Relaxed surfaces of AcHf2N3 (P63/mmc)

Miller indices refer to the conventional cell with roughly a = 3.4 Å, c = 17.3 Å. A slab's termination, or an adsorbate's site, needn't be the most stable one. Unless it was free, the lattice is the bulk crystal's, which may come from another functional.

A (0001) slab with N added as an adsorbate (8 Ac, 16 Hf and 25 N atoms), relaxed in RPBE with the first 38 atoms held:
49
Lattice="3.3591 5.8181 0 -3.3591 5.8181 0 0 0 33.5262" pbc="T T F"
Ac 0 0.188 6.908
Ac 0 6.006 6.908
N -1.68 4.898 8.568
N 1.68 4.898 8.568
N 0 1.871 8.712
N 0 7.69 8.712
Hf 0 3.842 9.65
Hf 0 9.66 9.65
Hf -1.68 6.828 9.801
Hf 1.68 6.828 9.801
N -1.68 2.916 11.08
N 1.68 2.916 11.08
N 0 5.773 11.087
N 0 11.591 11.087
Hf 0 1.917 12.45
Hf -1.68 4.81 12.416
Hf 1.68 4.81 12.416
Hf 0 7.735 12.45
N 0 3.856 13.55
N -1.68 6.765 13.552
N 1.68 6.765 13.552
N 0 9.674 13.55
Ac 0 5.789 15.51
Ac -1.68 8.698 15.516
Ac 1.68 8.698 15.516
Ac 0 11.607 15.51
N 0 3.856 17.474
N -1.68 6.765 17.476
N 1.68 6.765 17.476
N 0 9.674 17.474
Hf 0 1.901 18.61
Hf -1.68 4.826 18.576
Hf 1.68 4.826 18.576
Hf 0 7.719 18.61
N 0 0.007 19.947
N 0 5.825 19.947
N -1.68 8.682 19.939
N 1.68 8.682 19.939
Hf -0.007 3.853 21.337
Hf 1.684 6.782 21.346
Hf -0.034 9.701 21.312
Hf -1.688 6.78 21.516
N -0.035 1.949 22.297
N -1.689 4.763 22.33
N 1.664 4.835 22.288
N 0.047 7.785 22.354
Ac 1.399 8.871 24.375
Ac 1.367 4.991 24.809
N -0.189 9.93 25.511

A (0001) slab with N added as an adsorbate (8 Ac, 16 Hf and 25 N atoms), relaxed in RPBE with the first 38 atoms held:
49
Lattice="3.3591 5.8181 0 -3.3591 5.8181 0 0 0 33.5262" pbc="T T F"
Ac 0 0.188 6.908
Ac 0 6.006 6.908
N -1.68 4.898 8.568
N 1.68 4.898 8.568
N 0 1.871 8.712
N 0 7.69 8.712
Hf 0 3.842 9.65
Hf 0 9.66 9.65
Hf -1.68 6.828 9.801
Hf 1.68 6.828 9.801
N -1.68 2.916 11.08
N 1.68 2.916 11.08
N 0 5.773 11.087
N 0 11.591 11.087
Hf 0 1.917 12.45
Hf -1.68 4.81 12.416
Hf 1.68 4.81 12.416
Hf 0 7.735 12.45
N 0 3.856 13.55
N -1.68 6.765 13.552
N 1.68 6.765 13.552
N 0 9.674 13.55
Ac 0 5.789 15.51
Ac -1.68 8.698 15.516
Ac 1.68 8.698 15.516
Ac 0 11.607 15.51
N 0 3.856 17.474
N -1.68 6.765 17.476
N 1.68 6.765 17.476
N 0 9.674 17.474
Hf 0 1.901 18.61
Hf -1.68 4.826 18.576
Hf 1.68 4.826 18.576
Hf 0 7.719 18.61
N 0 0.007 19.947
N 0 5.825 19.947
N -1.68 8.682 19.939
N 1.68 8.682 19.939
Hf 0.104 3.871 21.246
Hf 1.698 6.714 21.263
Hf 0.108 9.705 21.349
N -0.089 1.948 22.247
N 1.733 4.786 22.337
N 0.199 7.86 22.52
N -1.643 4.676 22.587
Hf -1.64 6.874 22.891
Ac -1.2 2.668 24.243
Ac 2.128 4.121 24.699
N -2.1 7.809 24.662

A (0001) slab (8 Ac, 16 Hf and 24 N atoms), relaxed in RPBE with the first 38 atoms held:
48
Lattice="3.3591 5.8181 0 -3.3591 5.8181 0 0 0 33.5262" pbc="T T F"
Ac 0 0.188 6.908
Ac 0 6.006 6.908
N -1.68 4.898 8.568
N 1.68 4.898 8.568
N 0 1.871 8.712
N 0 7.69 8.712
Hf 0 3.842 9.65
Hf 0 9.66 9.65
Hf -1.68 6.828 9.801
Hf 1.68 6.828 9.801
N -1.68 2.916 11.08
N 1.68 2.916 11.08
N 0 5.773 11.087
N 0 11.591 11.087
Hf 0 1.917 12.45
Hf -1.68 4.81 12.416
Hf 1.68 4.81 12.416
Hf 0 7.735 12.45
N 0 3.856 13.55
N -1.68 6.765 13.552
N 1.68 6.765 13.552
N 0 9.674 13.55
Ac 0 5.789 15.51
Ac -1.68 8.698 15.516
Ac 1.68 8.698 15.516
Ac 0 11.607 15.51
N 0 3.856 17.474
N -1.68 6.765 17.476
N 1.68 6.765 17.476
N 0 9.674 17.474
Hf 0 1.901 18.61
Hf -1.68 4.826 18.576
Hf 1.68 4.826 18.576
Hf 0 7.719 18.61
N 0 0.007 19.947
N 0 5.825 19.947
N -1.68 8.682 19.939
N 1.68 8.682 19.939
Hf -0.004 3.863 21.256
Hf 1.68 6.775 21.267
Hf 0.003 9.681 21.256
Hf -1.679 6.779 21.501
N -1.679 4.752 22.336
N 1.68 4.825 22.296
N -0.066 1.966 22.354
N 0.066 7.784 22.354
Ac 1.679 8.711 24.132
Ac 1.68 4.827 24.595
